Relaxed point defects in PdGeO4Rb2 (P42/m)

Each is one defect in a periodic cell, named by the atoms that it adds and removes. Nearby atoms may have rearranged, and its site needn't be the most stable one. Unless it was free, the lattice is the bulk crystal's, which may come from another functional.

Ge in place of one Rb atom (Ge9O32Pd8Rb15, charge +1), loosely relaxed in r2SCAN:
64
Lattice="-10.897 0 0 0 -10.897 0 -5.4485 -5.4485 9.2968" pbc="T T T"
Pd -5.41 -2.752 0.004
Pd -5.58 -8.134 0.122
Rb -8.295 -5.458 0.22
O -4.886 -4.346 1.102
O -10.262 -9.616 1.23
O -4.948 -9.613 1.326
O -11.337 -6.875 1.378
O -10.416 -4.023 1.36
O -11.612 -1.497 1.433
O -5.824 -1.635 1.634
O -6.122 -7.034 1.706
Ge -11.017 -10.911 2.099
Rb -2.789 -7.976 2.226
Ge -5.546 -10.923 2.342
Ge -5.559 -5.456 2.315
Ge -10.976 -5.418 2.336
Rb -8.328 -2.474 2.298
Rb -3.011 -2.744 2.391
Rb -8.472 -8.075 2.614
O -6.994 -4.701 3.047
O -7.115 -10.484 3.074
O -12.497 -4.898 3.083
O -12.285 -10.172 3.198
O -4.179 -11.324 3.398
O -4.221 -5.937 3.36
O -9.656 -5.781 3.431
O -9.935 -11.16 3.595
Ge -10.865 -9.687 4.5
Pd -2.731 -10.862 4.63
Rb -5.374 -8.151 4.592
Pd -2.759 -5.477 4.643
Pd -8.127 -5.268 4.628
Rb -10.829 -2.899 4.629
Rb -5.494 -13.528 4.734
Pd -8.145 -10.957 4.74
O -11.87 -10.72 5.724
O -6.601 -4.833 5.843
O -6.652 -10.32 5.894
O -12.215 -4.983 5.94
O -3.846 -11.444 6.142
O -3.909 -6.145 6.17
O -9.221 -5.624 6.3
O -9.254 -11.513 6.378
Rb -8.257 -8.115 6.609
Rb -13.197 -8.236 6.818
Rb -13.424 -13.643 6.931
Ge -5.314 -10.839 6.947
Ge -5.368 -5.477 6.93
Ge -10.837 -5.35 6.969
Rb -8.067 -13.836 7.185
Ge -10.736 -10.951 7.175
O -10.48 -9.285 7.667
O -4.788 -14.909 7.771
O -10.607 -14.66 7.772
O -4.771 -9.372 7.791
O -5.923 -12.23 7.852
O -6.129 -6.778 7.88
O -11.293 -6.619 8.118
O -11.576 -12.055 8.215
Rb -13.479 -16.211 9.169
Pd -16.254 -13.619 9.2
Rb -7.928 -10.702 9.215
Pd -5.507 -8.155 9.219
Rb -8.441 -5.665 9.211
